Relaxed point defects in La3SnO6 (R-3)

Each is one defect in a periodic cell, named by the atoms that it adds and removes. Nearby atoms may have rearranged, and its site needn't be the most stable one. Unless it was free, the lattice is the bulk crystal's, which may come from another functional.

K in place of one La atom (KLa17O36Sn6, charge -2), relaxed in r2SCAN:
60
Lattice="5.1497 -8.9196 0 -5.1497 -8.9196 0 0 0 -11.4401" pbc="T T T"
O -1.21 -13.238 -10.634
O -0.872 -9.591 -10.62
O 1.949 -12.199 -10.507
O 3.368 -8.817 -10.484
O -3.959 -7.698 -10.315
O 0.585 -1.618 -10.272
La 0.995 -8.245 -9.997
La -2.589 -5.666 -9.966
La 1.536 -3.933 -9.952
Sn 0.083 -12.162 -9.337
La 3.554 -10.886 -9.122
La -2.634 -9.283 -9.12
K -1.029 -15.621 -9.038
O 1.486 -6.128 -9.01
O -0.72 -4.355 -8.932
O -1.149 -7.282 -8.804
O 0.919 -13.948 -8.442
O -2.639 -11.508 -8.425
O 1.659 -9.74 -8.431
Sn -0.056 -5.92 -7.647
O 3.779 -10.703 -6.787
O -3.166 -9.14 -6.638
O -0.674 -16.013 -6.422
O 0.606 -7.477 -6.387
O 1.069 -4.668 -6.419
O -1.672 -5.663 -6.333
La -2.543 -11.583 -6.154
La 1.606 -9.859 -6.162
La 1 -14.251 -6.145
Sn -4.946 -8.707 -5.412
La -1.506 -7.976 -5.3
La 2.529 -6.323 -5.294
La -0.935 -3.537 -5.305
O -1.027 -13.243 -5.115
O 1.655 -12.133 -5.101
O -0.634 -10.343 -5.111
O -3.623 -7.044 -4.628
O 1.046 -2.501 -4.562
O 2.549 -8.538 -4.549
Sn 0.007 -11.896 -3.834
O -1.507 -7.997 -3.032
O -1.013 -3.579 -3.012
O 2.384 -6.234 -2.936
O 0.663 -13.47 -2.583
O -1.629 -11.72 -2.51
O 1.036 -10.585 -2.511
La 2.656 -8.606 -2.308
La -3.462 -6.927 -2.284
La 0.939 -2.451 -2.329
Sn 0.324 -5.998 -2.11
La 2.518 -12.239 -1.457
La -0.989 -9.573 -1.47
La -1.418 -13.924 -1.421
O -0.542 -16.255 -1.338
O 4.127 -10.259 -1.345
O -3.484 -9.248 -1.325
O 0.8 -7.788 -0.99
O 1.339 -4.464 -0.901
O -2.248 -5.58 -0.815
Sn 0.004 -0.013 -0.052

K in place of one La atom (KLa17O36Sn6), loosely relaxed in r2SCAN:
60
Lattice="5.1497 -8.9196 0 -5.1497 -8.9196 0 0 0 -11.4401" pbc="T T T"
Sn 0.004 -0.051 -11.377
O -1.098 -13.124 -10.721
O 1.847 -12.074 -10.61
O -0.674 -10.06 -10.562
O 3.413 -8.89 -10.239
O -3.994 -7.691 -10.2
O 0.662 -1.663 -10.1
La 1.076 -8.342 -9.954
La -2.767 -5.602 -9.928
La 1.66 -3.912 -9.91
Sn 0.015 -11.818 -9.538
K -1.016 -15.439 -9.1
La 3.529 -11.043 -9.12
La -2.531 -9.26 -9.131
O 1.498 -6.149 -9.088
O -0.735 -4.381 -9.054
O -1.139 -7.288 -8.98
O -1.854 -11.613 -8.504
O 1.141 -10.33 -8.479
O 0.789 -13.402 -8.398
Sn -0.08 -5.934 -7.76
O 3.614 -10.793 -6.84
O -2.822 -9.25 -6.83
O 1.04 -4.595 -6.573
O -0.779 -15.797 -6.51
O 0.612 -7.489 -6.472
O -1.699 -5.669 -6.437
La 0.951 -14.155 -6.169
La -2.496 -11.52 -6.158
La 1.566 -9.889 -6.155
Sn -0.049 -17.522 -5.566
La -1.574 -7.956 -5.324
La 2.452 -6.249 -5.299
La -0.912 -3.561 -5.301
O -1.064 -13.207 -5.082
O -0.609 -10.323 -5.07
O 1.682 -12.119 -5.044
O -3.762 -7.115 -4.667
O 2.848 -8.515 -4.635
O 1.003 -2.437 -4.575
Sn 0.002 -11.891 -3.813
O -1.455 -7.871 -3.004
O 2.104 -6.212 -2.909
O -0.818 -3.928 -2.924
O 0.635 -13.481 -2.608
O 1.069 -10.568 -2.56
O -1.628 -11.677 -2.51
La 2.642 -8.592 -2.292
La -3.515 -6.961 -2.282
La 0.995 -2.439 -2.304
Sn 0.222 -5.893 -1.794
La 2.503 -12.264 -1.49
La -0.933 -9.57 -1.474
La -1.433 -13.902 -1.426
O 4.135 -10.292 -1.273
O -0.605 -16.299 -1.249
O -3.453 -9.236 -1.201
O 0.898 -8.126 -0.809
O 1.471 -4.288 -0.78
O -2.539 -5.55 -0.719

K in place of one La atom (KLa17O36Sn6, charge -1, atomic moments summing to 0.8 μB), loosely relaxed in r2SCAN:
60
Lattice="5.1497 -8.9196 0 -5.1497 -8.9196 0 0 0 -11.4401" pbc="T T T"
Sn -0.001 -0.014 -11.418
O -1.172 -13.137 -10.715
O 1.887 -12.111 -10.579
O -0.744 -9.893 -10.546
O 3.39 -8.821 -10.332
O -3.988 -7.677 -10.229
O 0.627 -1.62 -10.163
La 1.033 -8.287 -9.97
La -2.696 -5.608 -9.928
La 1.59 -3.92 -9.943
Sn 0.03 -11.899 -9.516
La 3.543 -10.949 -9.117
La -2.612 -9.256 -9.101
O 1.492 -6.137 -9.058
K -1.016 -15.484 -9.043
O -0.727 -4.358 -8.99
O -1.16 -7.281 -8.896
O -2.286 -11.535 -8.476
O 1.417 -10.054 -8.484
O 0.845 -13.61 -8.402
Sn -0.069 -5.926 -7.709
O 3.738 -10.714 -6.81
O -3.148 -9.163 -6.667
O 0.615 -7.496 -6.472
O 1.071 -4.65 -6.505
O -0.663 -15.994 -6.437
O -1.671 -5.672 -6.383
La 0.999 -14.215 -6.151
La 1.594 -9.887 -6.159
La -2.525 -11.599 -6.146
Sn -4.926 -8.675 -5.431
La -1.496 -7.977 -5.299
La 2.515 -6.323 -5.317
La -0.921 -3.54 -5.316
O -1.034 -13.249 -5.112
O 1.665 -12.127 -5.086
O -0.633 -10.354 -5.13
O 2.535 -8.522 -4.566
O -3.611 -7.059 -4.647
O 1.051 -2.518 -4.568
Sn 0.002 -11.9 -3.835
O -1.501 -8.025 -3.027
O -0.968 -3.62 -3.01
O 2.288 -6.239 -2.932
O 0.648 -13.485 -2.612
O -1.63 -11.703 -2.515
O 1.032 -10.582 -2.525
La 2.661 -8.627 -2.317
La -3.467 -6.955 -2.274
La 0.946 -2.44 -2.326
Sn 0.329 -6.008 -1.99
La 2.508 -12.253 -1.49
La -0.973 -9.602 -1.454
La -1.42 -13.924 -1.443
O -0.561 -16.276 -1.297
O 4.128 -10.269 -1.267
O -3.464 -9.246 -1.228
O 0.831 -7.89 -0.918
O 1.378 -4.424 -0.859
O -2.411 -5.567 -0.745
